Relaxed structures: Fd-3m NdPt2(111) on P-3m1 HfTe2(0001)

4 cells of NdPt2(111) on 7 of HfTe2(0001), with [1-10] along [5-4-10]; the film is strained by −4.2% and −4.2% in the plane and +4.2% along its normal. The learned potential PET-MAD placed the film on the substrate, for up to three pairs of terminations. DFT then relaxed up to 6 Å on each side of the interface, with the rest of the substrate held and the rest of the film rigid, and the same atoms of each slab alone.

The interface (14 Hf, 24 Nd, 48 Pt and 28 Te atoms), relaxed in r2SCAN+rVV10:
114
Lattice="-1.982 10.2989 0 -7.9281 -6.8659 0 0 0 40.32" pbc="T T F"
Te -7.931 -2.292 7.148
Te -3.967 -2.292 7.148
Te -5.949 1.141 7.148
Te -1.985 1.141 7.148
Te -7.931 4.574 7.148
Te -3.967 4.574 7.148
Te -1.985 8.007 7.148
Hf -5.95 -3.442 8.903
Hf -7.932 -0.009 8.903
Hf -3.968 -0.009 8.903
Hf -5.95 3.424 8.903
Hf -1.986 3.424 8.903
Hf -3.968 6.857 8.903
Hf -1.986 10.29 8.903
Te -7.932 -4.578 10.65
Te -5.95 -1.145 10.65
Te -1.986 -1.145 10.65
Te -7.932 2.288 10.65
Te -3.968 2.288 10.65
Te -5.95 5.721 10.65
Te -1.986 5.721 10.65
Te -7.943 -2.212 13.946
Te -3.97 -2.207 13.946
Te -3.96 4.552 13.925
Te -5.979 1.124 13.957
Te -7.973 4.604 13.977
Te -1.931 8.028 13.961
Te -1.989 1.161 14.08
Hf -5.963 -3.321 15.634
Hf -5.993 3.4 15.62
Hf -3.932 6.865 15.577
Hf -4.049 0.046 15.743
Hf -9.892 3.386 15.738
Hf -1.929 3.53 15.698
Hf -7.922 0.026 15.791
Te -5.947 5.728 17.269
Te -2.059 -1.183 17.448
Te -7.875 -4.584 17.451
Te -3.935 2.446 17.475
Te -2.068 5.816 17.509
Te -5.955 -1.172 17.605
Te -7.848 2.308 17.592
Pt -7.882 0.38 19.653
Pt -3.92 3.61 19.833
Pt -7.013 -4.832 19.866
Pt -2.904 -1.395 19.869
Nd -4.944 0.796 20.15
Nd -0.986 4.336 20.138
Nd -1.955 9.51 20.171
Nd -5.926 6.041 20.32
Pt -4.483 -1.686 22.037
Pt -6.992 -0.895 21.975
Pt -7.903 4.268 22.03
Pt -3.428 5.194 21.961
Pt -1.488 6.961 22.004
Pt -6.414 -3.459 22.132
Pt -7.356 1.7 22.057
Pt -5.402 3.474 22.13
Pt -2.504 0.03 22.156
Pt -0.464 1.694 22.188
Pt -2.932 2.629 22.174
Pt -3.991 7.76 22.173
Nd -4.965 0.85 23.695
Nd -0.982 4.332 23.676
Nd -5.935 6.006 23.747
Nd -1.954 9.435 23.712
Pt -2.936 6.554 24.347
Pt -5.943 -1.954 24.351
Pt -1.976 1.442 24.4
Pt -6.945 3.154 24.357
Nd -6.938 -4.844 25.003
Nd -2.958 -1.418 25.004
Nd -7.915 0.303 25.001
Nd -3.946 3.72 25.001
Pt -4.943 -3.134 26.666
Pt -7.421 -2.277 26.669
Pt -5.439 -0.56 26.668
Pt -0.979 0.299 26.666
Pt -3.457 1.156 26.669
Pt -5.934 2.015 26.666
Pt -8.412 2.873 26.669
Pt -1.475 2.873 26.668
Pt -6.43 4.589 26.668
Pt -1.97 5.449 26.666
Pt -4.448 6.306 26.669
Pt -2.466 8.022 26.668
Nd -6.927 -4.848 28.393
Nd -2.963 -1.415 28.393
Nd -7.919 0.302 28.393
Nd -3.954 3.735 28.393
Pt -4.948 0.875 29.002
Pt -0.984 4.308 29.002
Pt -5.939 6.024 29.002
Pt -1.975 9.457 29.002
Nd -5.934 -1.987 29.654
Nd -1.97 1.446 29.654
Nd -6.925 3.162 29.654
Nd -2.961 6.595 29.654
Pt -7.412 -6.276 31.417
Pt -5.434 -4.564 31.428
Pt -7.904 -3.708 31.402
Pt -3.447 -2.843 31.417
Pt -8.402 -1.126 31.417
Pt -1.47 -1.131 31.428
Pt -3.94 -0.275 31.402
Pt -6.425 0.585 31.428
Pt -8.895 1.442 31.402
Pt -4.438 2.306 31.417
Pt -2.461 4.018 31.428
Pt -4.931 4.875 31.402
Nd -5.933 -1.976 33.011
Nd -1.969 1.457 33.011
Nd -6.924 3.173 33.011
Nd -2.96 6.606 33.011

The strained slab of Fd-3m NdPt2(111) alone (24 Nd and 48 Pt atoms), relaxed in r2SCAN+rVV10:
72
Lattice="-1.982 10.2989 0 -7.9281 -6.8659 0 0 0 26.88" pbc="T T F"
Pt -6.921 -4.843 6.889
Pt -2.957 -1.409 6.889
Pt -7.912 0.307 6.89
Pt -3.948 3.74 6.889
Nd -4.933 0.899 7.253
Nd -0.969 4.332 7.253
Nd -5.924 6.049 7.253
Nd -1.96 9.482 7.253
Pt -6.429 -3.412 9.164
Pt -4.438 -1.693 9.166
Pt -6.924 -0.828 9.168
Pt -2.465 0.021 9.164
Pt -7.42 1.738 9.164
Pt -0.474 1.74 9.166
Pt -2.96 2.605 9.168
Pt -5.429 3.457 9.166
Pt -7.915 4.322 9.168
Pt -3.456 5.171 9.164
Pt -1.465 6.89 9.166
Pt -3.951 7.755 9.168
Nd -4.941 0.876 10.759
Nd -0.977 4.309 10.759
Nd -5.932 6.026 10.759
Nd -1.968 9.459 10.759
Pt -5.929 -1.975 11.441
Pt -1.965 1.458 11.441
Pt -6.92 3.175 11.441
Pt -2.956 6.608 11.441
Nd -6.918 -4.834 12.066
Nd -2.954 -1.401 12.066
Nd -7.91 0.315 12.066
Nd -3.946 3.748 12.066
Pt -4.936 -3.12 13.739
Pt -7.415 -2.263 13.742
Pt -5.433 -0.546 13.741
Pt -0.973 0.313 13.739
Pt -3.451 1.17 13.742
Pt -5.928 2.029 13.739
Pt -8.406 2.887 13.742
Pt -1.469 2.887 13.741
Pt -6.424 4.603 13.741
Pt -1.964 5.463 13.739
Pt -4.442 6.32 13.742
Pt -2.46 8.036 13.741
Nd -6.921 -4.834 15.467
Nd -2.957 -1.401 15.467
Nd -7.912 0.316 15.467
Nd -3.948 3.749 15.467
Pt -4.941 0.889 16.075
Pt -0.977 4.322 16.075
Pt -5.932 6.038 16.075
Pt -1.968 9.471 16.075
Nd -5.928 -1.973 16.727
Nd -1.964 1.46 16.727
Nd -6.919 3.176 16.727
Nd -2.955 6.609 16.727
Pt -7.405 -6.262 18.49
Pt -5.428 -4.55 18.501
Pt -7.898 -3.694 18.475
Pt -3.441 -2.829 18.49
Pt -8.396 -1.113 18.49
Pt -1.464 -1.117 18.501
Pt -3.934 -0.261 18.475
Pt -6.418 0.599 18.501
Pt -8.889 1.456 18.475
Pt -4.432 2.321 18.49
Pt -2.454 4.032 18.501
Pt -4.925 4.889 18.475
Nd -5.927 -1.962 20.084
Nd -1.963 1.471 20.084
Nd -6.918 3.188 20.084
Nd -2.954 6.62 20.084

The interface (14 Hf, 24 Nd, 48 Pt and 28 Te atoms), relaxed in r2SCAN+rVV10:
114
Lattice="-1.982 10.2989 0 -7.9281 -6.8659 0 0 0 40.32" pbc="T T F"
Te -7.931 -2.292 7.023
Te -3.967 -2.292 7.023
Te -5.949 1.141 7.023
Te -1.985 1.141 7.023
Te -7.931 4.574 7.023
Te -3.967 4.574 7.023
Te -1.985 8.007 7.023
Hf -5.95 -3.442 8.778
Hf -7.932 -0.009 8.778
Hf -3.968 -0.009 8.778
Hf -5.95 3.424 8.778
Hf -1.986 3.424 8.778
Hf -3.968 6.857 8.778
Hf -1.986 10.29 8.778
Te -7.932 -4.578 10.525
Te -5.95 -1.145 10.525
Te -1.986 -1.145 10.525
Te -7.932 2.288 10.525
Te -3.968 2.288 10.525
Te -5.95 5.721 10.525
Te -1.986 5.721 10.525
Te -7.986 -2.261 13.825
Te -3.916 -2.242 13.816
Te -7.914 4.518 13.823
Te -1.98 8.016 13.81
Te -1.998 1.14 13.878
Te -5.938 1.168 13.876
Te -3.945 4.567 13.876
Hf -5.941 -3.429 15.412
Hf -7.953 0.046 15.566
Hf -3.99 0.01 15.611
Hf -1.964 3.405 15.608
Hf -5.917 3.464 15.606
Hf -3.916 6.891 15.564
Hf -1.99 10.259 15.571
Te -7.789 -4.629 17.272
Te -6.052 -1.226 17.268
Te -5.956 5.872 17.265
Te -1.999 -1.128 17.418
Te -7.892 2.312 17.421
Te -1.97 5.707 17.412
Te -3.956 2.296 17.493
Nd -1.445 3.269 19.738
Nd -5.995 4.021 19.748
Nd -4.424 -0.332 19.754
Nd -1.965 8.009 19.78
Pt -6.168 -4.96 21.524
Pt -4.475 -2.9 21.532
Pt -7.107 -2.462 21.509
Pt -2.336 -1.329 21.521
Pt -7.914 2.699 21.512
Pt -1.583 5.536 21.539
Pt -7.356 0.116 21.644
Pt -2.797 1.309 21.601
Pt -5.372 1.831 21.611
Pt -3.637 3.806 21.601
Pt -0.335 0.389 21.692
Pt -4.074 6.398 21.682
Nd -4.905 -0.606 23.2
Nd -0.949 2.913 23.199
Nd -5.962 4.579 23.203
Nd -1.959 8.026 23.232
Pt -5.924 -3.424 23.85
Pt -1.978 0.016 23.899
Pt -6.928 1.729 23.896
Pt -2.942 5.16 23.902
Nd -7.895 -1.134 24.521
Nd -3.942 2.301 24.519
Nd -8.904 4.029 24.528
Nd -4.934 7.442 24.526
Pt -7.411 -3.708 26.189
Pt -5.428 -1.992 26.188
Pt -3.447 -0.275 26.189
Pt -5.923 0.584 26.186
Pt -8.402 1.441 26.189
Pt -1.464 1.441 26.188
Pt -6.419 3.158 26.188
Pt -1.959 4.017 26.186
Pt -4.438 4.874 26.189
Pt -6.914 5.733 26.186
Pt -2.455 6.591 26.188
Pt -2.95 9.166 26.186
Nd -7.909 -1.13 27.908
Nd -3.945 2.303 27.908
Nd -8.899 4.02 27.908
Nd -4.936 7.453 27.908
Pt -4.935 -0.558 28.519
Pt -0.971 2.875 28.519
Pt -5.926 4.591 28.519
Pt -1.962 8.024 28.519
Nd -5.928 -3.421 29.264
Nd -1.964 0.012 29.264
Nd -6.919 1.729 29.264
Nd -2.955 5.162 29.264
Pt -6.419 -0.858 30.848
Pt -2.455 2.575 30.848
Pt -7.41 4.292 30.848
Pt -3.446 7.725 30.848
Pt -7.899 -5.127 30.854
Pt -8.417 -2.557 30.861
Pt -3.935 -1.694 30.854
Pt -8.89 0.023 30.854
Pt -4.453 0.876 30.861
Pt -9.408 2.592 30.861
Pt -4.926 3.456 30.854
Pt -5.444 6.025 30.861
Nd -5.925 -3.405 32.936
Nd -1.961 0.028 32.936
Nd -6.916 1.744 32.936
Nd -2.952 5.177 32.936
Pt -7.898 -1.115 33.135
Pt -3.934 2.318 33.135
Pt -8.889 4.035 33.135
Pt -4.925 7.468 33.135

The strained slab of Fd-3m NdPt2(111) alone (24 Nd and 48 Pt atoms), relaxed in r2SCAN+rVV10:
72
Lattice="-1.982 10.2989 0 -7.9281 -6.8659 0 0 0 26.88" pbc="T T F"
Nd -4.929 -0.568 6.925
Nd -0.969 2.864 6.924
Nd -5.92 4.58 6.926
Nd -1.961 8.013 6.923
Pt -6.599 -4.809 8.527
Pt -4.386 -3.331 8.518
Pt -6.77 -2.154 8.513
Pt -2.632 -1.379 8.529
Pt -0.421 0.102 8.515
Pt -7.59 0.341 8.525
Pt -2.808 1.275 8.512
Pt -5.377 1.819 8.517
Pt -7.762 2.996 8.513
Pt -3.623 3.771 8.53
Pt -1.412 5.251 8.517
Pt -3.798 6.425 8.511
Nd -4.934 -0.564 10.24
Nd -0.97 2.868 10.24
Nd -5.925 4.585 10.241
Nd -1.96 8.018 10.239
Pt -5.92 -3.419 10.841
Pt -1.955 0.014 10.841
Pt -6.911 1.73 10.841
Pt -2.947 5.164 10.841
Nd -7.9 -1.131 11.475
Nd -3.936 2.302 11.476
Nd -8.891 4.018 11.475
Nd -4.927 7.452 11.475
Pt -7.404 -3.706 13.155
Pt -5.422 -1.99 13.155
Pt -3.441 -0.273 13.155
Pt -5.917 0.586 13.153
Pt -8.396 1.443 13.155
Pt -1.458 1.443 13.155
Pt -6.413 3.16 13.155
Pt -1.953 4.019 13.153
Pt -4.431 4.876 13.155
Pt -6.908 5.735 13.153
Pt -2.449 6.593 13.155
Pt -2.944 9.168 13.153
Nd -7.903 -1.128 14.874
Nd -3.939 2.305 14.874
Nd -8.893 4.022 14.874
Nd -4.93 7.455 14.874
Pt -4.929 -0.557 15.485
Pt -0.965 2.877 15.485
Pt -5.92 4.593 15.485
Pt -1.956 8.026 15.485
Nd -5.922 -3.419 16.231
Nd -1.958 0.014 16.231
Nd -6.913 1.731 16.231
Nd -2.949 5.164 16.231
Pt -7.893 -5.125 17.82
Pt -8.411 -2.555 17.827
Pt -3.929 -1.692 17.82
Pt -6.413 -0.856 17.814
Pt -8.884 0.025 17.82
Pt -4.447 0.878 17.827
Pt -9.402 2.594 17.827
Pt -2.449 2.577 17.814
Pt -4.92 3.458 17.82
Pt -7.404 4.293 17.814
Pt -5.438 6.027 17.827
Pt -3.44 7.726 17.814
Nd -5.919 -3.403 19.902
Nd -1.955 0.03 19.902
Nd -6.91 1.746 19.902
Nd -2.946 5.179 19.902
Pt -7.892 -1.113 20.102
Pt -3.928 2.32 20.102
Pt -8.883 4.037 20.102
Pt -4.919 7.47 20.102

The interface (14 Hf, 24 Nd, 48 Pt and 28 Te atoms), relaxed in r2SCAN+rVV10:
114
Lattice="-1.982 10.2989 0 -7.9281 -6.8659 0 0 0 40.32" pbc="T T F"
Te -7.931 -2.292 7.231
Te -3.967 -2.292 7.231
Te -5.949 1.141 7.231
Te -1.985 1.141 7.231
Te -7.931 4.574 7.231
Te -3.967 4.574 7.231
Te -1.985 8.007 7.231
Hf -5.95 -3.442 8.985
Hf -7.932 -0.009 8.985
Hf -3.968 -0.009 8.985
Hf -5.95 3.424 8.985
Hf -1.986 3.424 8.985
Hf -3.968 6.857 8.985
Hf -1.986 10.29 8.985
Te -7.932 -4.578 10.733
Te -5.95 -1.145 10.733
Te -1.986 -1.145 10.733
Te -7.932 2.288 10.733
Te -3.968 2.288 10.733
Te -5.95 5.721 10.733
Te -1.986 5.721 10.733
Te -7.942 -2.329 14.036
Te -3.966 -2.339 14.037
Te -1.975 1.151 14.031
Te -7.967 4.538 14.035
Te -3.981 4.57 14.035
Te -5.983 1.141 14.078
Te -1.977 7.952 14.069
Hf -3.949 -0.03 15.699
Hf -5.925 -3.502 15.766
Hf -7.918 -0.102 15.8
Hf -5.963 3.482 15.776
Hf -2.035 3.451 15.781
Hf -3.97 6.847 15.797
Hf -2.016 10.25 15.757
Te -7.987 -4.574 17.548
Te -5.842 -1.255 17.51
Te -4.066 2.216 17.522
Te -1.994 -1.128 17.555
Te -7.953 2.285 17.572
Te -5.909 5.724 17.628
Te -1.981 5.713 17.631
Nd -7.479 0.019 19.786
Nd -2.264 3.222 19.832
Nd -8.066 4.675 19.842
Nd -3.949 8.208 20.657
Pt -4.846 -2.775 21.298
Pt -0.882 0.976 21.294
Pt -6.209 2.499 21.274
Pt -1.931 5.99 21.321
Nd -4.142 0.415 21.773
Nd -4.999 5.147 21.831
Nd -7.719 -3.11 22.031
Nd -8.886 2.062 22.14
Pt -1.559 -0.597 23.463
Pt -3.425 -2.4 23.578
Pt -5.838 -1.374 23.599
Pt -1.951 1.988 23.638
Pt -4.424 2.801 23.565
Pt -2.472 4.54 23.604
Pt -2.926 7.131 23.625
Pt -5.483 -3.999 23.745
Pt -8.374 -0.634 23.689
Pt -6.462 1.154 23.736
Pt -6.879 3.751 23.741
Pt -7.428 -5.796 23.762
Nd -3.92 0.257 25.23
Nd -4.905 5.421 25.278
Nd -7.935 -3.157 25.352
Nd -8.933 1.969 25.396
Pt -3.955 8.291 25.935
Pt -6.906 -0.333 25.987
Pt -2.967 3.119 25.959
Pt -7.904 4.846 26.015
Nd -4.939 -2.599 26.556
Nd -0.975 0.834 26.556
Nd -5.93 2.551 26.556
Nd -1.966 5.984 26.556
Pt -6.92 -4.314 28.256
Pt -7.416 -1.739 28.256
Pt -2.956 -0.881 28.256
Pt -5.434 -0.022 28.253
Pt -7.911 0.835 28.256
Pt -3.452 1.694 28.256
Pt -8.407 3.41 28.256
Pt -1.47 3.411 28.253
Pt -3.947 4.269 28.256
Pt -6.425 5.128 28.253
Pt -4.443 6.843 28.256
Pt -2.461 8.561 28.253
Nd -4.942 -2.598 30.019
Nd -0.978 0.835 30.019
Nd -5.933 2.552 30.019
Nd -1.969 5.985 30.019
Pt -7.914 -3.171 30.55
Pt -3.95 0.263 30.55
Pt -8.905 1.979 30.55
Pt -4.941 5.412 30.55
Nd -6.923 -0.311 31.575
Nd -2.959 3.122 31.575
Nd -7.914 4.838 31.575
Nd -3.95 8.271 31.575
Pt -6.412 -2.879 32.877
Pt -4.447 -1.177 32.878
Pt -2.448 0.554 32.877
Pt -4.948 1.42 32.88
Pt -7.403 2.27 32.877
Pt -0.483 2.256 32.878
Pt -5.438 3.973 32.878
Pt -0.984 4.853 32.88
Pt -3.439 5.703 32.877
Pt -5.939 6.57 32.88
Pt -1.474 7.406 32.878
Pt -1.975 10.003 32.88

The strained slab of Fd-3m NdPt2(111) alone (24 Nd and 48 Pt atoms), relaxed in r2SCAN+rVV10:
72
Lattice="-1.982 10.2989 0 -7.9281 -6.8659 0 0 0 26.88" pbc="T T F"
Nd -7.924 4.836 6.997
Nd -7.021 -0.35 7.805
Nd -2.933 3.205 7.81
Nd -3.913 8.175 7.804
Pt -5.024 -2.815 8.299
Pt -0.78 0.86 8.303
Pt -6.08 2.697 8.304
Pt -1.978 5.982 8.404
Nd -3.965 0.235 8.97
Nd -7.806 -3.34 9.086
Nd -8.865 2.12 9.059
Nd -5.139 5.344 9.084
Pt -3.462 -2.331 10.605
Pt -5.937 -1.469 10.613
Pt -1.493 -0.63 10.59
Pt -6.444 1.084 10.587
Pt -1.998 1.94 10.619
Pt -4.457 2.791 10.623
Pt -8.422 -0.634 10.704
Pt -2.483 4.517 10.669
Pt -2.974 7.096 10.711
Pt -7.444 -5.775 10.855
Pt -5.446 -4.044 10.853
Pt -6.934 3.658 10.855
Nd -3.965 0.235 12.34
Nd -7.956 -3.166 12.424
Nd -8.931 1.915 12.414
Nd -4.915 5.393 12.423
Pt -6.916 -0.335 13.004
Pt -2.981 3.076 13.004
Pt -3.983 8.261 13.004
Pt -7.931 4.809 13.092
Nd -4.957 -2.631 13.627
Nd -0.993 0.802 13.627
Nd -5.948 2.519 13.627
Nd -1.984 5.952 13.627
Pt -6.939 -4.346 15.327
Pt -7.435 -1.771 15.327
Pt -2.975 -0.913 15.327
Pt -5.453 -0.054 15.324
Pt -7.93 0.803 15.327
Pt -3.471 1.662 15.327
Pt -8.426 3.378 15.327
Pt -1.489 3.379 15.324
Pt -3.966 4.236 15.327
Pt -6.444 5.096 15.324
Pt -4.462 6.811 15.327
Pt -2.48 8.529 15.324
Nd -4.96 -2.63 17.09
Nd -0.996 0.803 17.09
Nd -5.951 2.52 17.09
Nd -1.987 5.953 17.09
Pt -7.933 -3.202 17.621
Pt -3.969 0.231 17.621
Pt -8.924 1.947 17.621
Pt -4.96 5.38 17.621
Nd -6.942 -0.343 18.646
Nd -2.978 3.09 18.646
Nd -7.933 4.806 18.646
Nd -3.969 8.239 18.646
Pt -6.431 -2.911 19.948
Pt -4.466 -1.208 19.949
Pt -2.467 0.522 19.948
Pt -7.422 2.238 19.948
Pt -0.502 2.224 19.949
Pt -5.457 3.941 19.949
Pt -3.458 5.671 19.948
Pt -1.493 7.374 19.949
Pt -4.967 1.388 19.951
Pt -1.003 4.821 19.951
Pt -5.958 6.538 19.951
Pt -1.994 9.971 19.951
